Relaxed point defects in ScO2 (C2/m)

Each is one defect in a periodic cell, named by the atoms that it adds and removes. Nearby atoms may have rearranged, and its site needn't be the most stable one. Unless it was free, the lattice is the bulk crystal's, which may come from another functional.

O in place of one Sc atom (O65Sc31, charge -2, atomic moments summing to 0.9 μB), loosely relaxed in r2SCAN:
96
Lattice="5.9851 -6.7358 5.7195 5.9851 6.7358 5.7195 -7.1524 -6.7358 5.7124" pbc="T T T"
O 0.377 -1.803 2.649
O 2.321 -3.38 3.123
O -0.982 -1.713 3.147
O 2.355 -0.002 3.216
Sc 1.638 -5.035 4.439
Sc -1.615 -3.361 4.434
Sc 1.643 -1.655 4.367
Sc 1.643 1.652 4.371
Sc -4.829 -5.003 4.465
O -2.773 -5.067 4.851
O 3.671 -5.013 4.863
O 0.43 -3.384 4.909
O 3.719 -1.701 4.881
O 0.412 -0.003 4.895
O 3.718 1.698 4.881
O -5.434 -6.731 5.952
O 4.752 -6.737 6.485
O -4.689 -4.65 6.474
O -1.577 -6.739 6.566
O 1.668 -5.055 6.583
O 4.926 -3.365 6.564
O -1.596 -3.342 6.573
O 1.667 -1.681 6.564
O 4.926 -0.003 6.56
O 1.672 1.678 6.566
O 4.925 3.365 6.564
Sc 0.461 -6.737 7.022
Sc 3.755 -5.074 7.023
Sc -2.8 -5.04 7.015
Sc 0.458 -3.359 7.022
Sc 6.992 -3.386 7.028
Sc 3.718 -1.691 7.005
Sc 0.451 0 7.023
Sc 6.991 0.002 7.007
Sc 3.722 1.687 7.005
Sc 6.991 3.384 7.025
O -0.202 -8.425 8.321
O -3.498 -6.739 8.284
O -0.202 -5.05 8.321
O 3.08 -3.363 8.336
O -0.195 -1.671 8.349
O 6.372 -1.678 8.315
O 3.081 -0.002 8.328
O 6.371 1.678 8.314
O 3.078 3.359 8.337
O 3.068 -6.737 8.367
O 6.364 -4.934 8.369
O -3.459 -3.333 8.361
O -1.559 -8.426 8.845
O -1.56 -5.05 8.844
O 8.307 -3.358 8.844
O 5.015 -1.69 8.834
O 5.014 1.687 8.835
O 1.726 -10.106 8.87
O 1.708 -6.738 8.88
O 5.004 -5.026 8.865
O 1.727 -3.37 8.867
O -1.562 -1.657 8.853
O 1.73 -0.003 8.875
O 8.277 -0.001 8.853
Sc -2.262 -6.737 10.123
Sc 4.368 -6.735 10.14
Sc 4.379 -0.002 10.149
Sc -2.216 -10.11 10.153
Sc 1.05 -8.415 10.171
Sc 1.048 -5.059 10.169
Sc -2.213 -3.367 10.154
Sc 4.375 -3.382 10.154
Sc 1.16 -1.74 10.182
Sc 7.626 -1.702 10.16
O -0.215 -0.009 10.498
O -0.183 -10.091 10.567
O 3.118 -8.427 10.611
O -0.192 -6.737 10.59
O 3.116 -5.048 10.611
O -0.182 -3.382 10.567
O 6.418 -3.353 10.629
O 3.216 -1.677 10.57
O 9.66 -1.724 10.583
O 6.433 -0.002 10.604
O 1.295 -2.084 12.192
O 1.073 -8.379 12.279
O 4.368 -6.738 12.283
O 1.075 -5.092 12.278
O 4.39 -3.398 12.294
O 7.652 -1.683 12.304
Sc 3.135 -8.422 12.731
Sc 3.137 -5.053 12.731
Sc 6.444 -3.384 12.741
Sc 3.184 -1.703 12.733
Sc 9.738 -1.664 12.743
O 2.477 -6.737 14.027
O 5.791 -5.069 14.07
O 2.526 -3.406 14.08
O 4.423 -5.083 14.574
Sc 3.629 -6.736 15.906

O in place of one Sc atom (O65Sc31, charge -4, atomic moments summing to 0.9 μB), loosely relaxed in r2SCAN:
96
Lattice="5.9851 -6.7358 5.7195 5.9851 6.7358 5.7195 -7.1524 -6.7358 5.7124" pbc="T T T"
O 0.351 -1.809 2.664
O 2.303 -3.406 3.13
O -1.004 -1.783 3.182
O 2.343 -0.034 3.248
Sc 1.649 -5.075 4.447
Sc 1.617 -1.698 4.383
Sc 1.632 1.63 4.382
Sc -4.908 -5.072 4.488
Sc -1.722 -3.438 4.484
O -2.779 -5.282 4.816
O 3.69 -5.048 4.871
O 0.415 -3.433 4.9
O 3.7 -1.725 4.889
O 0.412 -0.026 4.899
O 3.707 1.674 4.896
O -3.945 -3.476 5.793
O 4.73 -6.772 6.51
O -1.577 -6.791 6.586
O -4.933 -5.15 6.583
O 1.673 -5.104 6.579
O -1.54 -3.421 6.575
O 4.931 -3.394 6.582
O 1.656 -1.715 6.554
O 4.908 -0.029 6.559
O 1.656 1.656 6.551
O 4.93 3.333 6.578
Sc 0.45 -6.779 7.045
Sc 3.755 -5.108 7.017
Sc -2.891 -5.048 6.953
Sc 0.458 -3.411 7.021
Sc 7.054 -3.44 6.984
Sc 3.713 -1.728 7.007
Sc 0.419 -0.031 7.039
Sc 6.958 0.034 7.017
Sc 3.707 1.659 7.016
Sc 7.012 3.419 7.024
O -3.503 -6.757 8.329
O -0.208 -5.091 8.33
O 3.054 -3.393 8.333
O -0.222 -1.743 8.299
O 6.368 -1.717 8.313
O 3.078 -0.048 8.284
O 6.361 1.692 8.336
O 3.057 3.319 8.344
O -0.209 -8.467 8.357
O 3.059 -6.762 8.365
O 6.351 -4.945 8.381
O -3.47 -3.418 8.395
O 1.677 -10.151 8.799
O -1.582 -8.454 8.843
O -1.581 -5.082 8.812
O 8.285 -3.398 8.84
O 5.008 -1.752 8.828
O -1.587 -1.74 8.802
O 1.721 -0.027 8.823
O 5 1.654 8.849
O 1.7 -6.796 8.893
O 4.991 -5.029 8.874
O 1.699 -3.39 8.872
O 8.286 -0.014 8.866
Sc -2.255 -6.76 10.121
Sc 4.37 -6.751 10.139
Sc 4.399 -0.084 10.15
Sc -2.259 -10.137 10.151
Sc 1.08 -8.549 10.24
Sc 1.043 -5.09 10.167
Sc -2.22 -3.404 10.161
Sc 4.335 -3.404 10.155
Sc 1.039 -1.663 10.206
Sc 7.65 -1.716 10.157
O -0.156 -0.024 10.418
O -0.278 -10.137 10.578
O 3.159 -8.353 10.585
O -0.214 -6.744 10.588
O 3.108 -5.081 10.612
O -0.193 -3.405 10.582
O 6.399 -3.361 10.623
O 9.684 -1.762 10.586
O 3.173 -1.709 10.58
O 6.45 -0.04 10.612
O 1.21 -1.923 12.228
O 0.992 -8.248 12.337
O 4.355 -6.768 12.286
O 1.066 -5.076 12.28
O 4.355 -3.413 12.278
O 7.656 -1.716 12.293
Sc 3.059 -8.546 12.7
Sc 3.123 -5.101 12.734
Sc 6.414 -3.4 12.727
Sc 3.126 -1.712 12.729
Sc 9.738 -1.692 12.746
O 2.493 -6.787 14.05
O 5.76 -5.054 14.025
O 2.497 -3.418 14.055
O 4.397 -5.074 14.535
Sc 3.814 -6.769 15.905
